Relaxed crystal structures

CsTiTaO5 (Pnma), relaxed in HSE06:
{"group": "Pnma", "cell": {"a": 6.545, "b": 3.841, "c": 19.925}, "sites": [["Cs", "4c", 0.3051, 0.75, 0.1977], ["Ti", "4c", 0.747, 0.25, 0.1041], ["Ta", "4c", 0.2039, 0.25, 0.0286], ["O", "4c", 0.6842, 0.25, 0.1857], ["O", "4c", 0.8525, 0.25, 0.9892], ["O", "4c", 0.0445, 0.25, 0.1076], ["O", "4c", 0.25, 0.25, 0.927], ["O", "4c", 0.4541, 0.25, 0.0662]]}

CsTiTaO5 (Pnma), relaxed in HSE06:
{"group": "Pnma", "cell": {"a": 6.465, "b": 3.821, "c": 20.166}, "sites": [["Cs", "4c", 0.2254, 0.25, 0.1956], ["Ti", "4c", 0.1806, 0.25, 0.5315], ["Ta", "4c", 0.225, 0.25, 0.9017], ["O", "4c", 0.031, 0.25, 0.6083], ["O", "4c", 0.1654, 0.25, 0.8151], ["O", "4c", 0.2637, 0.25, 0.4279], ["O", "4c", 0.3533, 0.25, 0.0085], ["O", "4c", 0.4321, 0.25, 0.5663]]}

LaYTiO5 (Pnma), relaxed in HSE06:
{"group": "Pnma", "cell": {"a": 10.638, "b": 3.788, "c": 11.392}, "sites": [["La", "4c", 0.1079, 0.25, 0.2135], ["Y", "4c", 0.1341, 0.25, 0.5484], ["Ti", "4c", 0.1832, 0.25, 0.8753], ["O", "4c", 0.0189, 0.25, 0.8567], ["O", "4c", 0.2391, 0.25, 0.0316], ["O", "4c", 0.2534, 0.25, 0.7226], ["O", "4c", 0.2639, 0.25, 0.3786], ["O", "4c", 0.4933, 0.25, 0.1011]]}

RbTiTaO5 (Pnma), relaxed in HSE06:
{"group": "Pnma", "cell": {"a": 6.527, "b": 3.819, "c": 19.055}, "sites": [["Rb", "4c", 0.3178, 0.75, 0.1995], ["Ti", "4c", 0.7483, 0.25, 0.1092], ["Ta", "4c", 0.2041, 0.25, 0.0303], ["O", "4c", 0.6808, 0.25, 0.1941], ["O", "4c", 0.8538, 0.25, 0.9891], ["O", "4c", 0.0473, 0.25, 0.1134], ["O", "4c", 0.2491, 0.25, 0.9235], ["O", "4c", 0.4554, 0.25, 0.069]]}

TlTiTaO5 (Pnma), relaxed in r2SCAN:
{"group": "Pnma", "cell": {"a": 6.533, "b": 3.801, "c": 18.699}, "sites": [["Tl", "4c", 0.3063, 0.75, 0.2062], ["Ti", "4c", 0.7481, 0.25, 0.111], ["Ta", "4c", 0.2054, 0.25, 0.0316], ["O", "4c", 0.6817, 0.25, 0.1993], ["O", "4c", 0.8545, 0.25, 0.9892], ["O", "4c", 0.0472, 0.25, 0.1163], ["O", "4c", 0.2473, 0.25, 0.9219], ["O", "4c", 0.4594, 0.25, 0.069]]}

ScAlTiO5 (Pnma), relaxed in HSE06:
{"group": "Pnma", "cell": {"a": 10.041, "b": 3.693, "c": 9.715}, "sites": [["Sc", "4c", 0.2523, 0.25, 0.9496], ["Al", "4c", 0.5579, 0.25, 0.8937], ["Ti", "4c", 0.9443, 0.25, 0.8746], ["O", "4c", 0.2462, 0.25, 0.5362], ["O", "4c", 0.1111, 0.25, 0.7935], ["O", "4c", 0.3886, 0.25, 0.7985], ["O", "4c", 0.0644, 0.25, 0.0631], ["O", "4c", 0.4415, 0.25, 0.0624]]}

Al2TiO5 (Pnma), relaxed in r2SCAN:
{"group": "Pnma", "cell": {"a": 9.516, "b": 3.632, "c": 9.437}, "sites": [["Al", "4c", 0.2536, 0.25, 0.9428], ["Al", "4c", 0.5667, 0.25, 0.8956], ["Ti", "4c", 0.9398, 0.25, 0.8759], ["O", "4c", 0.2467, 0.25, 0.5032], ["O", "4c", 0.1201, 0.25, 0.7979], ["O", "4c", 0.3861, 0.25, 0.8039], ["O", "4c", 0.0796, 0.25, 0.0614], ["O", "4c", 0.427, 0.25, 0.0634]]}

Ga2TiO5 (Pnma), relaxed in r2SCAN:
{"group": "Pnma", "cell": {"a": 9.925, "b": 3.666, "c": 9.754}, "sites": [["Ga", "4c", 0.2572, 0.25, 0.9357], ["Ga", "4c", 0.5705, 0.25, 0.8878], ["Ti", "4c", 0.9413, 0.25, 0.8821], ["O", "4c", 0.2543, 0.25, 0.5087], ["O", "4c", 0.117, 0.25, 0.8033], ["O", "4c", 0.3875, 0.25, 0.7939], ["O", "4c", 0.0686, 0.25, 0.0617], ["O", "4c", 0.4244, 0.25, 0.0586]]}

BaTi2O5 (Pnma), relaxed in r2SCAN:
{"group": "Pnma", "cell": {"a": 10.855, "b": 3.587, "c": 11.585}, "sites": [["Ba", "4c", 0.1698, 0.75, 0.388], ["Ti", "4c", 0.0513, 0.25, 0.1034], ["Ti", "4c", 0.879, 0.25, 0.325], ["O", "4c", 1, 0.25, 0.9265], ["O", "4c", 0.821, 0.25, 0.186], ["O", "4c", 1.0466, 0.25, 0.2669], ["O", "4c", 0.2143, 0.25, 0.0918], ["O", "4c", 0.9073, 0.75, 0.3914]]}

SrTi2O5 (Pmmn), relaxed in HSE06:
{"group": "Pmmn", "origin": 2, "cell": {"a": 3.698, "b": 11.527, "c": 5.228}, "sites": [["Sr", "2a", 0.25, 0.25, 0.1115], ["Ti", "4e", 0.25, 0.5986, 0.4092], ["O", "2b", 0.25, 0.75, 0.5553], ["O", "4e", 0.25, 0.0743, 0.4749], ["O", "4e", 0.25, 0.6244, 0.0914]]}

CaTi2O5 (Pnma), relaxed in HSE06:
{"group": "Pnma", "cell": {"a": 9.932, "b": 3.7, "c": 12.003}, "sites": [["Ca", "4c", 0.1539, 0.25, 0.2363], ["Ti", "4c", 0.3756, 0.25, 0.5051], ["Ti", "4c", 0.0651, 0.25, 0.5876], ["O", "4c", 0.2513, 0.25, 0.6276], ["O", "4c", 0.4742, 0.25, 0.7903], ["O", "4c", 0.279, 0.25, 0.3916], ["O", "4c", 0.5697, 0.25, 0.4559], ["O", "4c", 0.4388, 0.25, 0.0442]]}

CaTi2O5 (Pnma), relaxed in r2SCAN:
{"group": "Pnma", "cell": {"a": 9.928, "b": 3.703, "c": 11.974}, "sites": [["Ca", "4c", 0.1522, 0.25, 0.2379], ["Ti", "4c", 0.3754, 0.25, 0.5071], ["Ti", "4c", 0.0671, 0.25, 0.5875], ["O", "4c", 0.2529, 0.25, 0.6311], ["O", "4c", 0.4764, 0.25, 0.7888], ["O", "4c", 0.2731, 0.25, 0.3953], ["O", "4c", 0.5691, 0.25, 0.4543], ["O", "4c", 0.4365, 0.25, 0.0436]]}

CaTi2O5 (Pnma), relaxed in HSE06:
{"group": "Pnma", "cell": {"a": 9.899, "b": 3.733, "c": 10.356}, "sites": [["Ca", "4c", 0.0448, 0.25, 0.1508], ["Ti", "4c", 0.1064, 0.25, 0.5825], ["Ti", "4c", 0.2761, 0.25, 0.8698], ["O", "4c", 0.1103, 0.25, 0.9356], ["O", "4c", 0.1904, 0.25, 0.3919], ["O", "4c", 0.2558, 0.25, 0.6844], ["O", "4c", 0.4003, 0.25, 0.0332], ["O", "4c", 0.4845, 0.25, 0.7943]]}
